Relaxed structures: Fm-3m YSb(100) on Fm-3m CaO(100)

5 cells of YSb(100) on 8 of CaO(100), with [031] along [001]; the film is strained by −2.1% and −2.1% in the plane and +0.6% along its normal. The learned potential PET-MAD placed the film on the substrate, for up to three pairs of terminations. DFT then relaxed up to 6 Å on each side of the interface, with the rest of the substrate held and the rest of the film rigid, and the same atoms of each slab alone.

The interface (64 Ca, 64 O, 20 Sb and 20 Y atoms), relaxed in r2SCAN+rVV10:
168
Lattice="6.7783 6.7783 0 -6.7783 6.7783 0 0 0 43.2" pbc="T T F"
Ca -1.694 5.081 6.849
Ca 1.696 5.081 6.849
Ca -5.083 8.47 6.849
Ca -1.694 8.47 6.849
Ca 1.696 8.47 6.849
Ca 5.085 8.47 6.849
Ca -1.694 11.859 6.849
Ca 1.696 11.859 6.849
O -0.001 3.386 6.88
O -3.39 6.775 6.88
O -0.001 6.775 6.88
O 3.389 6.775 6.88
O -3.39 10.165 6.88
O -0.001 10.165 6.88
O 3.389 10.165 6.88
O -0.001 13.554 6.88
O -1.695 1.694 9.225
O 1.694 1.694 9.225
Ca -3.388 3.388 9.215
Ca 0.001 3.388 9.215
O -5.085 5.084 9.225
O -1.695 5.084 9.225
O 1.694 5.084 9.225
O 5.083 5.084 9.225
Ca -6.778 6.777 9.215
Ca -3.389 6.777 9.215
Ca 0.001 6.777 9.215
Ca 3.39 6.777 9.215
O -1.695 8.473 9.225
O 1.694 8.473 9.225
Ca -3.388 10.166 9.215
Ca 0.001 10.166 9.215
O 0 0 11.607
Ca -1.695 1.695 11.607
Ca 1.695 1.695 11.607
O -3.389 3.389 11.607
O 0 3.389 11.607
O 3.389 3.389 11.607
Ca -5.084 5.084 11.607
Ca -1.695 5.084 11.607
Ca 1.695 5.084 11.607
Ca 5.084 5.084 11.607
O -3.389 6.778 11.607
O 0 6.778 11.607
O 3.389 6.778 11.607
Ca -1.695 8.473 11.607
Ca 1.695 8.473 11.607
O 0 10.168 11.607
Ca 0 0 14.003
O -1.695 1.695 14.003
O 1.695 1.695 14.003
Ca -3.389 3.389 14.003
Ca 0 3.389 14.003
Ca 3.389 3.389 14.003
O -5.084 5.084 14.003
O -1.695 5.084 14.003
O 1.695 5.084 14.003
O 5.084 5.084 14.003
Ca -3.389 6.778 14.003
Ca 0 6.778 14.003
Ca 3.389 6.778 14.003
O -1.695 8.473 14.003
O 1.695 8.473 14.003
Ca 0 10.168 14.003
O 0 0 16.4
Ca -1.695 1.695 16.4
Ca 1.695 1.695 16.4
O -3.389 3.389 16.4
O 0 3.389 16.4
O 3.389 3.389 16.4
Ca -5.084 5.084 16.4
Ca -1.695 5.084 16.4
Ca 1.695 5.084 16.4
Ca 5.084 5.084 16.4
O -3.389 6.778 16.4
O 0 6.778 16.4
O 3.389 6.778 16.4
Ca -1.695 8.473 16.4
Ca 1.695 8.473 16.4
O 0 10.168 16.4
Ca 0 0 18.796
O -1.695 1.695 18.796
O 1.695 1.695 18.796
Ca -3.389 3.389 18.796
Ca 0 3.389 18.796
Ca 3.389 3.389 18.796
O -5.084 5.084 18.796
O -1.695 5.084 18.796
O 1.695 5.084 18.796
O 5.084 5.084 18.796
Ca -3.389 6.778 18.796
Ca 0 6.778 18.796
Ca 3.389 6.778 18.796
O -1.695 8.473 18.796
O 1.695 8.473 18.796
Ca 0 10.168 18.796
Ca -1.685 1.689 21.149
O 0.016 3.414 21.146
O 3.374 10.145 21.146
Ca 1.7 1.715 21.184
Ca -1.703 5.092 21.15
Ca 1.705 5.103 21.204
O 3.431 6.74 21.206
O -3.386 6.816 21.193
O -0.04 6.819 21.207
Ca -1.71 8.471 21.168
Ca 1.686 8.456 21.204
Ca 1.692 11.844 21.185
Ca -1.678 11.866 21.166
O -0.001 13.522 21.192
O -3.321 10.185 21.27
O -0.066 10.152 21.27
O -1.651 1.704 23.378
O 1.662 1.783 23.439
O -1.736 5.078 23.38
O 1.731 11.78 23.44
Ca -3.335 3.336 23.518
Ca -0.054 3.445 23.517
O 1.702 5.144 23.471
O 1.691 8.415 23.472
Ca 0.083 0.125 23.604
Ca -3.467 6.659 23.608
Ca 3.233 3.4 23.741
Ca -0.009 6.707 23.656
Ca 3.404 6.852 23.656
Ca 0.158 10.161 23.742
O -1.919 8.37 24.26
O -1.462 11.977 24.261
Y -2.21 8.196 26.438
Y -1.163 12.16 26.437
Sb -0.945 5.384 26.748
Sb -5.075 6.789 26.723
Sb 4.354 8.197 26.744
Sb 2.966 4.039 26.886
Sb 0.44 9.542 26.887
Y 0.333 2.65 27.188
Y -3.702 4.151 27.187
Y 1.704 6.792 27.171
Y 3.109 4.062 30.002
Y -1.016 5.467 30.008
Y -5.073 6.79 29.961
Sb -2.364 8.137 29.969
Y 4.427 8.114 30.008
Y 0.301 9.519 30.003
Sb -1.004 12.222 29.969
Sb 0.348 2.728 30.129
Sb -3.716 4.074 30.128
Sb 1.705 6.791 30.123
Sb 3.06 4.081 33.106
Sb -1.007 5.436 33.106
Sb -5.074 6.792 33.106
Sb 4.415 8.148 33.106
Sb 0.348 9.503 33.106
Y 0.351 2.723 33.192
Y -3.716 4.079 33.192
Y 1.706 6.79 33.192
Y -2.361 8.146 33.192
Y -1.005 12.213 33.192
Y 3.059 4.081 36.105
Y -1.008 5.437 36.105
Y -5.075 6.792 36.105
Y 4.415 8.148 36.105
Y 0.348 9.504 36.105
Sb 0.348 2.726 36.388
Sb -3.719 4.081 36.388
Sb 1.704 6.793 36.388
Sb -2.363 8.148 36.388
Sb -1.007 12.215 36.388

The strained slab of Fm-3m YSb(100) alone (20 Sb and 20 Y atoms), relaxed in r2SCAN+rVV10:
40
Lattice="6.7783 6.7783 0 -6.7783 6.7783 0 0 0 23.04" pbc="T T F"
Sb 3.064 4.077 6.734
Sb -1.003 5.433 6.734
Sb -5.07 6.788 6.734
Sb 4.42 8.144 6.734
Sb 0.353 9.5 6.734
Y 0.353 2.721 6.984
Y -3.714 4.077 6.984
Y 1.709 6.788 6.984
Y -2.358 8.144 6.984
Y -1.003 12.211 6.984
Y 3.064 4.077 9.914
Y -1.003 5.432 9.914
Y -5.07 6.788 9.914
Y 4.42 8.143 9.914
Y 0.353 9.499 9.914
Sb 0.353 2.721 10.008
Sb -3.714 4.077 10.008
Sb 1.709 6.788 10.008
Sb -2.358 8.143 10.008
Sb -1.002 12.21 10.008
Sb 3.064 4.075 13.025
Sb -1.003 5.431 13.025
Sb -5.07 6.786 13.025
Sb 4.42 8.142 13.025
Sb 0.353 9.498 13.025
Y 0.355 2.717 13.111
Y -3.712 4.073 13.111
Y 1.711 6.785 13.111
Y -2.356 8.14 13.111
Y -1 12.207 13.111
Y 3.064 4.075 16.024
Y -1.003 5.431 16.024
Y -5.07 6.787 16.024
Y 4.419 8.142 16.024
Y 0.352 9.498 16.024
Sb 0.353 2.72 16.307
Sb -3.714 4.076 16.307
Sb 1.708 6.787 16.307
Sb -2.359 8.143 16.307
Sb -1.003 12.21 16.307
